Relaxed structures: Cmcm TlI(010) on R-3c Al2O3(01-12)

4 cells of TlI(010) on 4 of Al2O3(01-12), with [20-1] along [01-1-1]; the film is strained by +4.8% and −3.2% in the plane and −0.2% along its normal. The learned potential PET-MAD placed the film on the substrate, for up to three pairs of terminations. DFT then relaxed up to 6 Å on each side of the interface, with the rest of the substrate held and the rest of the film rigid, and the same atoms of each slab alone.

The interface (80 Al, 24 I, 120 O and 24 Tl atoms), relaxed in r2SCAN+rVV10:
248
Lattice="0 10.229 0 -9.4981 -5.1145 0 0 0 50.4" pbc="T T F"
O -5.515 -1.54 7.671
O -6.357 1.017 7.669
O -1.608 1.017 7.669
O -5.515 3.574 7.671
O -0.766 3.575 7.671
O -6.357 6.132 7.669
O -1.608 6.132 7.669
O -0.766 8.689 7.671
Al -6.988 -2.434 8.078
Al -4.884 0.123 8.078
Al -0.135 0.123 8.078
Al -6.988 2.68 8.078
Al -2.239 2.68 8.078
Al -4.884 5.237 8.078
Al -0.135 5.237 8.078
Al -2.239 7.795 8.078
O -8.568 -3.517 8.584
O -8.053 -0.961 8.584
O -3.304 -0.961 8.584
O -8.568 1.597 8.584
O -3.819 1.597 8.584
O -8.053 4.154 8.584
O -3.304 4.154 8.584
O -3.819 6.712 8.584
Al -9.48 -2.083 9.36
Al -4.731 -2.083 9.36
Al -7.141 0.474 9.359
Al -2.392 0.474 9.359
Al -9.48 3.032 9.36
Al -4.731 3.032 9.36
Al -7.141 5.589 9.359
Al -2.392 5.589 9.359
O -6.388 -2.823 9.808
O -5.484 -0.265 9.809
O -0.735 -0.265 9.809
O -6.388 2.291 9.808
O -1.639 2.291 9.808
O -5.484 4.849 9.809
O -0.735 4.849 9.809
O -1.639 7.406 9.808
O -8.762 -1.997 11.085
O -4.013 -1.997 11.085
O -7.86 0.562 11.085
O -3.111 0.562 11.085
O -8.762 3.118 11.085
O -4.013 3.118 11.085
O -7.86 5.676 11.085
O -3.111 5.676 11.085
Al -7.122 -2.767 11.471
Al -4.75 -0.209 11.472
Al -7.122 2.348 11.471
Al -2.373 2.348 11.471
Al -4.75 4.905 11.472
Al -0.001 4.905 11.472
Al -2.373 7.463 11.471
Al -0.001 10.02 11.472
O -6.203 -1.324 12.179
O -5.669 1.233 12.179
O -0.92 1.233 12.179
O -6.203 3.791 12.179
O -1.454 3.791 12.179
O -5.669 6.348 12.179
O -0.92 6.348 12.179
O -1.454 8.905 12.179
Al -4.749 -2.439 12.887
Al -7.124 0.119 12.887
Al -2.375 0.119 12.887
Al -4.749 2.676 12.887
Al 0 2.676 12.887
Al -7.124 5.233 12.887
Al -2.375 5.233 12.887
Al 0 7.79 12.887
O -7.851 -3.206 13.242
O -8.771 -0.649 13.242
O -4.022 -0.649 13.242
O -7.851 1.909 13.242
O -3.102 1.909 13.242
O -8.771 4.466 13.242
O -4.022 4.466 13.242
O -3.102 7.023 13.242
O -5.476 -2.352 14.587
O -6.396 0.206 14.587
O -1.647 0.206 14.587
O -5.476 2.763 14.587
O -0.727 2.763 14.587
O -6.396 5.32 14.587
O -1.647 5.32 14.587
O -0.727 7.878 14.587
Al -7.124 -3.119 14.942
Al -4.749 -0.561 14.942
Al -7.124 1.996 14.942
Al -2.375 1.996 14.942
Al -4.749 4.553 14.942
Al 0 4.553 14.942
Al -2.375 7.11 14.942
Al 0 9.668 14.942
O -8.578 -4.234 15.65
O -8.044 -1.676 15.65
O -3.295 -1.676 15.65
O -8.578 0.881 15.65
O -3.829 0.881 15.65
O -8.044 3.438 15.65
O -3.295 3.438 15.65
O -3.829 5.995 15.65
Al -7.124 -0.234 16.358
Al -2.375 -0.234 16.358
Al -4.749 2.323 16.358
Al 0 2.323 16.358
Al -7.124 4.881 16.358
Al -2.375 4.881 16.358
Al -4.749 7.438 16.358
Al 0 7.438 16.358
O -5.476 -1.001 16.714
O -6.396 1.556 16.714
O -1.647 1.556 16.714
O -5.476 4.113 16.714
O -0.727 4.114 16.714
O -6.396 6.671 16.714
O -1.647 6.671 16.714
O -0.727 9.228 16.714
O -8.771 -2.704 18.059
O -7.851 -0.147 18.059
O -3.102 -0.147 18.059
O -8.771 2.411 18.059
O -4.022 2.411 18.059
O -7.851 4.968 18.059
O -3.102 4.968 18.059
O -4.022 7.525 18.059
Al -7.124 -3.471 18.414
Al -4.749 -0.914 18.414
Al -7.124 1.643 18.414
Al -2.375 1.643 18.414
Al -4.749 4.201 18.414
Al 0 4.201 18.414
Al -2.375 6.758 18.414
Al 0 9.315 18.414
O -6.203 -2.033 19.119
O -5.671 0.524 19.11
O -0.92 0.525 19.108
O -6.204 3.087 19.107
O -1.454 3.084 19.106
O -5.668 5.645 19.116
O -0.921 5.643 19.106
O -1.453 8.199 19.107
Al -9.493 -3.15 19.814
Al -7.122 -0.593 19.829
Al -2.381 -0.595 19.818
Al -9.497 1.967 19.814
Al -4.75 1.966 19.811
Al -7.122 4.531 19.819
Al -2.372 4.528 19.813
Al -4.752 7.088 19.841
O -7.851 -3.913 20.218
O -8.765 -1.36 20.207
O -4.023 -1.357 20.223
O -7.859 1.197 20.209
O -3.109 1.197 20.207
O -8.76 3.758 20.211
O -4.014 3.76 20.205
O -3.109 6.319 20.213
O -6.415 -0.544 21.514
O -1.64 -0.542 21.482
O -5.489 2.018 21.466
O -0.727 2.016 21.476
O -6.387 4.593 21.487
O -1.635 4.583 21.474
O -5.464 7.142 21.535
O -0.737 7.147 21.48
Al -7.115 -3.819 21.944
Al -9.482 -1.281 21.922
Al -7.13 1.251 21.925
Al -2.383 1.282 21.917
Al -9.479 3.844 21.924
Al -4.727 3.861 21.916
Al -2.401 6.412 21.931
Al -4.77 -1.292 21.955
O -8.063 -2.406 22.71
O -8.57 0.162 22.689
O -3.829 0.159 22.702
O -8.049 2.709 22.695
O -3.301 2.719 22.671
O -8.564 5.268 22.716
O -3.806 5.282 22.697
O -3.304 7.847 22.723
Al -2.248 -0.915 23.212
Al -0.13 1.639 23.213
Al -4.871 1.653 23.174
Al -6.99 4.175 23.202
Al -2.25 4.206 23.192
Al -0.115 6.74 23.183
Al -7.057 -0.913 23.332
Al -4.831 6.753 23.358
O -6.338 0.764 23.625
O -1.62 0.756 23.593
O -5.489 3.32 23.585
O -0.788 3.299 23.603
O -6.361 5.853 23.646
O -1.592 5.864 23.611
O -0.76 8.417 23.628
O -5.532 -1.791 23.67
Tl -4.885 -0.336 26.02
I -8.148 -0.972 26.137
Tl -2.865 3.202 26.227
I -3.868 6.609 26.197
Tl -7.265 6.002 26.268
Tl -0.36 7.38 26.33
I -1.253 0.282 26.844
I -6.278 2.799 26.802
I -2.529 3.499 29.412
I -4.921 -0.4 29.508
I -0.238 7.284 29.646
Tl -8.375 -0.991 29.655
I -7.277 6.03 29.671
Tl -3.804 6.658 29.86
Tl -6.124 2.799 30.008
Tl -1.39 0.278 30.052
Tl -6.123 -2.297 32.61
Tl -3.748 1.539 32.61
Tl -8.497 4.097 32.61
Tl -1.374 5.375 32.61
I -7.309 0.899 32.99
I -0.185 2.178 32.99
I -4.934 4.735 32.99
I -2.559 8.571 32.99
I -6.122 -2.3 35.946
I -3.748 1.536 35.946
I -8.497 4.093 35.946
I -1.373 5.372 35.946
Tl -7.312 0.897 36.324
Tl -0.188 2.176 36.324
Tl -4.937 4.733 36.324
Tl -2.563 8.569 36.324
Tl -4.948 -0.38 39.065
Tl -2.574 3.456 39.065
Tl -7.323 6.013 39.065
Tl -0.199 7.292 39.065
I -8.496 -1.017 39.405
I -1.373 0.261 39.405
I -6.122 2.819 39.405
I -3.747 6.654 39.405
I -4.932 -0.374 42.39
I -2.557 3.462 42.39
I -7.306 6.019 42.39
I -0.183 7.298 42.39
Tl -8.493 -1.015 42.704
Tl -1.37 0.263 42.704
Tl -6.119 2.82 42.704
Tl -3.744 6.656 42.704

The strained slab of Cmcm TlI(010) alone (24 I and 24 Tl atoms), relaxed in r2SCAN+rVV10:
48
Lattice="0 10.229 0 -9.4981 -5.1145 0 0 0 30.24" pbc="T T F"
Tl -4.924 -0.386 6.932
Tl -2.55 3.45 6.933
Tl -7.3 6.007 6.932
Tl -0.175 7.286 6.933
I -8.492 -1.026 7.219
I -1.369 0.253 7.22
I -6.119 2.81 7.22
I -3.744 6.646 7.219
I -4.933 -0.388 10.194
I -2.558 3.448 10.194
I -7.307 6.006 10.194
I -0.183 7.284 10.194
Tl -8.496 -1.028 10.537
Tl -1.373 0.251 10.537
Tl -6.122 2.809 10.537
Tl -3.748 6.644 10.536
Tl -6.121 -2.309 13.262
Tl -3.746 1.527 13.262
Tl -8.495 4.084 13.262
Tl -1.372 5.363 13.262
I -7.306 0.887 13.642
I -0.183 2.166 13.642
I -4.932 4.723 13.642
I -2.557 8.559 13.642
I -6.12 -2.312 16.599
I -3.746 1.523 16.599
I -8.495 4.081 16.599
I -1.371 5.359 16.599
Tl -7.31 0.885 16.976
Tl -0.186 2.163 16.976
Tl -4.935 4.72 16.976
Tl -2.561 8.556 16.976
Tl -4.946 -0.393 19.717
Tl -2.572 3.443 19.717
Tl -7.321 6 19.717
Tl -0.197 7.279 19.717
I -8.494 -1.03 20.057
I -1.371 0.249 20.057
I -6.12 2.806 20.057
I -3.745 6.642 20.057
I -4.93 -0.386 23.043
I -2.555 3.449 23.043
I -7.304 6.007 23.043
I -0.181 7.285 23.043
Tl -8.491 -1.028 23.356
Tl -1.368 0.251 23.356
Tl -6.117 2.808 23.356
Tl -3.742 6.644 23.356
